Relaxed structures from a DFT study of these cases:
- the reaction C4H10O3P* + H* → C4H10 + HO3P* at a full inhibitor layer of butylphosphonic acid (bound by BuPO3H2 + OH* → PC4H10O3* + H2O; 3.3 per nm²) on amorphous HfO2 with 6.7 OH per nm²
- the reaction C4H10O3P* + H* → BuPO3H2 at a full inhibitor layer of butylphosphonic acid (bound by BuPO3H2 + OH* → PC4H10O3* + H2O; 3.3 per nm²) on amorphous HfO2 with 6.7 OH per nm²

They can include metastable forms and reference structures, such as a clean host or a free molecule. Learned potentials proposed many of the starting structures, and made any amorphous part.

A slab (C12H39Hf28O68P3), relaxed in r2SCAN+rVV10 with the first 49 atoms held:
150
Lattice="11.0452 0 0 -0.3012 10.8186 0 0 0 35" pbc="T T F"
H 3.936 6.808 6
O 4.147 7.473 6.655
H 0.503 1.544 7.021
H 2.618 3.776 7.005
O 1.034 0.885 7.479
O 1.971 3.436 7.627
H 6.892 8.544 7.691
O 1.544 9.102 7.869
O 9.528 8.735 8.066
Hf 3.057 7.979 8.209
H 4.377 10.627 8.22
O 2.018 6.307 8.3
O 4.565 9.685 8.311
O 6.901 8.257 8.61
Hf -0.088 9.996 8.559
O 10.165 4.413 8.75
Hf 2.333 1.742 8.914
O 4.261 1.958 8.916
Hf 1.026 4.792 8.981
H 6.879 6.044 8.958
O 9.872 0.572 9.287
O 6.962 5.309 9.578
O 7.571 2.533 9.751
Hf 8.725 8.243 9.782
O 1.72 0.124 9.932
Hf 5.617 9.168 10.042
O 1.548 3.061 10.13
Hf 8.717 4.309 10.109
O 3.958 7.954 10.117
Hf 5.618 2.347 10.356
O 9.403 6.454 10.389
O 10.53 9.066 10.431
O 5.564 0.263 10.567
Hf 8.797 1.012 10.78
O 7.66 9.826 10.836
O 0.983 5.385 10.872
O 5.046 4.194 10.951
O 6.887 7.56 10.973
O 9.74 2.813 11.216
Hf 6.206 5.764 11.69
O 1.466 8.172 11.661
Hf 0.733 10.249 11.7
Hf -0.152 6.857 11.828
Hf 0.517 3.438 11.92
O 7.726 4.499 11.956
O 4.279 2.079 12.061
O 6.846 1.814 12.203
Hf 3.387 7.977 12.179
O 5.192 9.052 12.168
O 9.948 0.17 12.263
O 0.989 1.463 12.336
O 4.215 6.098 12.384
O 10.301 5.027 12.576
O 2.81 10.132 12.561
Hf 5.17 0.303 12.679
Hf 4.066 4 12.76
O 9.429 8.089 12.779
Hf 7.392 8.663 12.752
O 2.151 3.792 13.136
O 6.82 6.818 13.422
O 6.692 10.439 13.488
Hf 7.424 3.059 13.704
O 0.435 9.904 13.706
O 0.426 6.786 13.903
Hf 10.779 1.046 13.987
O 5.627 4.103 13.996
O -0.041 3.138 14.154
O 8.855 1.732 14.296
O 3.049 8.044 14.251
O 4.365 0.257 14.543
Hf 10.24 5.107 14.563
O 8.299 4.698 14.668
Hf 10.145 8.586 14.737
Hf 2.243 10.058 14.724
O 7.923 8.729 14.816
H 4.744 6.972 14.882
O 3.203 5.117 15.018
O 1.557 1.202 15.096
O 6.529 1.763 15.125
Hf 1.888 3.329 15.086
Hf 7.897 0.092 15.16
Hf 7.412 6.633 15.436
Hf 1.905 6.775 15.393
O 9.618 10.5 15.378
O 3.76 2.747 15.636
O 5.283 6.587 15.587
O 9.527 6.789 15.6
O 0.924 8.586 15.765
O 0.798 4.914 15.854
Hf 4.92 4.517 16.105
Hf 4.922 1.156 16.333
O 3.141 10.203 16.647
O 6.818 5.141 16.746
O 6.265 10.567 16.723
H 6.266 9.689 17.139
O 7.448 7.78 17.234
O 5.64 2.867 17.34
O 2.446 6.925 17.33
H 9.944 7.06 17.416
H 1.161 0.773 17.701
H 7.096 5.268 17.71
O 3.921 4.946 17.844
H 0.683 9.886 18.081
P 2.917 10.502 18.194
O 4.073 0.975 18.276
H 5.329 2.917 18.25
O 9.731 7.447 18.286
P 3.196 6.164 18.429
C 1.164 10.814 18.411
P 8.146 7.346 18.552
O 7.736 5.984 19.006
H 1.207 5.092 19.084
O 4.227 7.098 19.089
H 3.91 8.092 19.096
O 3.361 9.413 19.106
H 5.94 9.286 19.444
H 8.443 9.536 19.361
H 1.134 2.474 19.562
C 1.992 5.627 19.631
H 1.057 7.573 19.694
C 1.054 0.347 19.842
C 7.977 8.638 19.781
H 11.007 0.28 19.913
C 1.498 1.736 20.287
H 2.591 1.799 20.26
H 2.471 4.91 20.305
C 6.566 8.935 20.271
C 1.409 6.815 20.401
H 1.153 10.412 20.527
H 6.099 8.014 20.631
H 8.608 8.322 20.618
H 10.465 6.062 20.7
H 7.362 0.076 21.006
H 2.205 7.284 20.989
H 4.564 10.744 21.062
C 0.255 6.418 21.313
C 6.568 9.987 21.375
H 10.613 8.457 21.572
C 0.987 2.086 21.677
H 10.94 2.071 21.709
H 0.557 5.578 21.947
C 5.169 10.328 21.869
H 1.314 3.08 21.988
C -0.19 7.584 22.185
H 4.655 9.433 22.23
H 7.183 9.625 22.208
H 1.351 1.37 22.417
H 5.503 0.231 22.687
H 9.974 7.333 22.778
H 0.604 7.883 22.873

A molecule (C4H11O3P), relaxed in r2SCAN+rVV10:
19
C4H11O3P
H -1.316 2.938 -0.077
C -1.244 -2.455 0.594
C -0.173 -1.375 0.578
C -0.117 -0.645 -0.76
C 0.949 0.453 -0.818
P 0.552 1.915 0.136
O 0.317 1.797 1.581
O 1.763 2.899 -0.229
O -0.703 2.496 -0.674
H -2.235 -2.025 0.433
H -1.074 -3.194 -0.193
H -1.264 -2.983 1.548
H 0.807 -1.821 0.779
H -0.35 -0.654 1.38
H 0.092 -1.368 -1.555
H -1.097 -0.215 -0.99
H 1.911 0.086 -0.449
H 1.111 0.796 -1.844
H 2.07 3.353 0.563

A slab (C12H40Hf28O71P4), relaxed in r2SCAN+rVV10 with the first 49 atoms held:
155
Lattice="11.0452 0 0 -0.3012 10.8186 0 0 0 35" pbc="T T F"
H 3.936 6.808 6
O 4.147 7.473 6.655
H 0.503 1.544 7.021
H 2.618 3.776 7.005
O 1.034 0.885 7.479
O 1.971 3.436 7.627
H 6.892 8.544 7.691
O 1.544 9.102 7.869
O 9.528 8.735 8.066
Hf 3.057 7.979 8.209
H 4.377 10.627 8.22
O 2.018 6.307 8.3
O 4.565 9.685 8.311
O 6.901 8.257 8.61
Hf -0.088 9.996 8.559
O 10.165 4.413 8.75
Hf 2.333 1.742 8.914
O 4.261 1.958 8.916
Hf 1.026 4.792 8.981
H 6.879 6.044 8.958
O 9.872 0.572 9.287
O 6.962 5.309 9.578
O 7.571 2.533 9.751
Hf 8.725 8.243 9.782
O 1.72 0.124 9.932
Hf 5.617 9.168 10.042
O 1.548 3.061 10.13
Hf 8.717 4.309 10.109
O 3.958 7.954 10.117
Hf 5.618 2.347 10.356
O 9.403 6.454 10.389
O 10.53 9.066 10.431
O 5.564 0.263 10.567
Hf 8.797 1.012 10.78
O 7.66 9.826 10.836
O 0.983 5.385 10.872
O 5.046 4.194 10.951
O 6.887 7.56 10.973
O 9.74 2.813 11.216
Hf 6.206 5.764 11.69
O 1.466 8.172 11.661
Hf 0.733 10.249 11.7
Hf -0.152 6.857 11.828
Hf 0.517 3.438 11.92
O 7.726 4.499 11.956
O 4.279 2.079 12.061
O 6.846 1.814 12.203
Hf 3.387 7.977 12.179
O 5.192 9.052 12.168
O 9.916 0.161 12.281
O 0.952 1.444 12.303
O 4.19 6.11 12.327
O 10.377 5.022 12.643
O 2.817 10.152 12.577
Hf 5.175 0.313 12.668
Hf 3.987 4.032 12.711
O 9.405 8.077 12.769
Hf 7.381 8.682 12.767
O 2.127 3.641 13.193
O 6.778 6.837 13.413
O 6.681 10.46 13.531
Hf 7.416 3.093 13.678
O 0.435 9.876 13.688
O 5.579 4.107 13.898
Hf 10.801 1.034 13.968
O 0.368 6.853 13.95
O 3.074 8.057 14.241
O 8.865 1.761 14.288
O -0.03 3.114 14.256
O 8.27 4.8 14.477
O 4.388 0.303 14.569
Hf 10.237 5.103 14.669
Hf 10.124 8.553 14.728
Hf 2.244 10.073 14.702
O 3.179 5.165 14.829
O 7.943 8.751 14.824
H 4.688 7.267 14.927
O 1.678 1.145 14.989
Hf 7.951 0.124 15.18
O 6.541 1.827 15.157
Hf 1.872 3.296 15.225
Hf 7.374 6.524 15.387
Hf 1.896 6.829 15.409
O 9.658 10.503 15.356
O 5.229 6.764 15.557
O 9.469 6.793 15.692
O 0.908 5.032 15.826
O 0.936 8.626 15.779
O 3.835 2.834 15.895
Hf 4.839 4.724 15.925
Hf 4.965 1.178 16.291
O 6.694 4.978 16.495
O 9.551 4.054 16.641
O 3.256 10.092 16.654
O 6.278 10.572 16.715
O 0.535 2.548 16.982
P 10.097 2.737 17.034
H 6.215 9.646 17
O 7.262 7.719 17.23
H 6.667 3.401 17.361
O 2.496 6.973 17.365
O 9.203 1.649 17.474
H 9.448 6.49 17.571
H 1.169 0.514 17.723
O 6.265 2.573 17.732
O 3.99 4.999 17.75
H 7.031 2.053 18.018
H 0.881 9.604 18.027
P 3.007 10.478 18.149
O 4.058 0.994 18.236
P 3.332 6.217 18.415
C 1.246 10.566 18.406
O 9.145 6.574 18.504
P 7.801 7.384 18.602
H 8.76 9.519 18.835
O 4.368 7.157 19.029
H 3.922 8.498 19.035
H 6.169 9.646 19.079
H 1.641 4.798 19.216
O 3.602 9.493 19.165
H 5.853 6.734 19.299
O 6.836 6.523 19.458
C 8.152 8.89 19.497
H 7.997 0.759 19.616
H 1.389 2.125 19.734
C 2.237 5.589 19.686
C 1.072 0.002 19.836
H 11.021 0.018 19.821
H 1.547 6.396 19.95
C 6.87 9.619 19.915
H 3.651 3.249 19.979
H 4.882 4.47 20.12
C 7.417 0.232 20.383
C 1.58 1.307 20.439
H 8.773 8.631 20.359
H 6.45 0.74 20.454
H 1.064 9.983 20.478
H 2.667 1.258 20.553
C 4.042 4.016 20.654
H 6.369 9.049 20.704
C 2.97 5.068 20.929
H 3.422 5.916 21.455
H 2.219 4.65 21.608
C 8.144 0.316 21.719
H 10.893 1.719 21.676
H 5.335 2.642 21.725
H 8.833 10.677 21.672
C 0.929 1.607 21.781
C 4.553 3.374 21.936
H 8.278 1.353 22.033
H 1.318 2.526 22.22
H 1.11 0.797 22.494
H 3.75 2.86 22.47
H 7.276 10.622 22.501
H 4.973 4.123 22.612
